Relaxed crystal structures

ScP3O9 (R3), relaxed in r2SCAN:
{"group": "R3", "cell": {"a": 10.478, "c": 7.33}, "sites": [["Sc", "3a", 0, 0, 0], ["P", "9b", 0.3384, 0.0913, 0.1501], ["O", "9b", 0.1939, 0.0864, 0.1514], ["O", "9b", 0.0976, 0.9061, 0.8418], ["O", "9b", 0.3571, 0.0213, 0.966]]}

ScP3O9 (R32), relaxed in r2SCAN:
{"group": "R32", "cell": {"a": 11.578, "c": 4.528}, "sites": [["Sc", "3a", 0, 0, 0], ["P", "9e", 0.2007, 0, 0.5], ["O", "9d", 0.4363, 0, 0], ["O", "18f", 0.0727, 0.1704, 0.7319]]}

ScP2O6F (I-42d), relaxed in r2SCAN:
{"group": "I-42d", "cell": {"a": 11.445, "c": 4.131}, "sites": [["Sc", "4a", 0, 0, 0], ["F", "4b", 0, 0, 0.5], ["P", "8d", 0.1624, 0.25, 0.125], ["O", "8d", 0.6903, 0.25, 0.125], ["O", "16e", 0.0963, 0.1535, 0.9693]]}

ScP2O6F (I-42d), relaxed in PBEsol:
{"group": "I-42d", "cell": {"a": 11.46, "c": 4.129}, "sites": [["Sc", "4a", 0, 0, 0], ["F", "4b", 0, 0, 0.5], ["P", "8d", 0.1619, 0.25, 0.125], ["O", "8d", 0.6894, 0.25, 0.125], ["O", "16e", 0.0956, 0.1529, 0.969]]}

ScP3O8F2 (P1), relaxed in r2SCAN:
{"group": "P1", "cell": {"a": 6.551, "b": 5.455, "c": 6.284, "alpha": 82.54, "beta": 108.62, "gamma": 72.36}, "sites": [["Sc", "1a", 0, 0, 0], ["P", "1a", 0.5451, 0.983, 0.1734], ["P", "1a", 0.2386, 0.3535, 0.3351], ["P", "1a", 0.764, 0.6358, 0.6497], ["O", "1a", 0.3322, 0.9578, 1.0162], ["O", "1a", 0.7037, 0.0404, 0.0683], ["O", "1a", 0.0671, 0.2306, 0.2374], ["O", "1a", 0.1722, 0.6446, 0.2564], ["O", "1a", 0.4777, 0.2053, 0.3084], ["O", "1a", 0.689, 0.7146, 0.3763], ["O", "1a", 0.8556, 0.3413, 0.7268], ["O", "1a", 0.9093, 0.7827, 0.7597], ["F", "1a", 0.317, 0.2865, 0.6005], ["F", "1a", 0.5286, 0.7424, 0.6764]]}

ScP3O8F2 (P1), relaxed in r2SCAN:
{"group": "P1", "cell": {"a": 6.603, "b": 5.398, "c": 6.849, "alpha": 91.22, "beta": 83.6, "gamma": 76.43}, "sites": [["Sc", "1a", 0, 0, 0], ["P", "1a", 0.4617, 0.1595, 0.0004], ["P", "1a", 0.1138, 0.4761, 0.261], ["P", "1a", 0.9789, 0.4921, 0.6833], ["O", "1a", 0.322, -0.0116, 0.9632], ["O", "1a", 0.6776, 1.0427, 0.0435], ["O", "1a", 0.3536, 0.3683, 0.1723], ["O", "1a", 0.981, 0.3113, 0.1922], ["O", "1a", 0.0504, 0.7542, 0.2298], ["O", "1a", 0.1387, 0.4372, 0.4874], ["O", "1a", 0.9626, 0.2452, 0.7668], ["O", "1a", 0.039, 0.6829, 0.8104], ["F", "1a", 0.4751, 0.3283, 0.8225], ["F", "1a", 0.7693, 0.6167, 0.6067]]}

ScP3O8F2 (C2), relaxed in r2SCAN:
{"group": "C2", "cell": {"a": 9.836, "b": 8.814, "c": 6.522, "beta": 112.72}, "sites": [["Sc", "2b", 0, 0.09, 0.5], ["P", "2a", 0, -0.0115, 0], ["P", "4c", 0.1836, 0.8073, 0.3758], ["O", "4c", 0.9562, 0.0744, 0.1609], ["O", "4c", 0.1325, 0.8749, 0.1302], ["O", "4c", 0.1533, 0.9171, 0.5259], ["O", "4c", 0.3361, 0.7502, 0.4401], ["F", "4c", 0.0786, 0.6704, 0.3382]]}

ScP3O8F2 (P1), relaxed in r2SCAN:
{"group": "P1", "cell": {"a": 6.701, "b": 5.32, "c": 6.197, "alpha": 96.53, "beta": 65.8, "gamma": 77.85}, "sites": [["Sc", "1a", 0, 0, 0], ["P", "1a", 0.4428, 0.1716, 0.0891], ["P", "1a", 0.8175, 0.6069, 0.3815], ["P", "1a", 0.1195, 0.4077, 0.6089], ["O", "1a", 0.2757, 0.0418, 0.0632], ["O", "1a", 0.6739, 1.0025, 1.0287], ["O", "1a", 0.3335, 0.3602, 0.3523], ["O", "1a", 0.8276, 0.3878, 0.2021], ["O", "1a", 0.9294, 0.813, 0.2926], ["O", "1a", 0.901, 0.4857, 0.562], ["O", "1a", 0.1183, 0.1564, 0.6925], ["O", "1a", 0.1245, 0.6357, 0.7668], ["F", "1a", 0.4711, 0.3808, 0.9338], ["F", "1a", 0.5655, 0.7431, 0.5575]]}
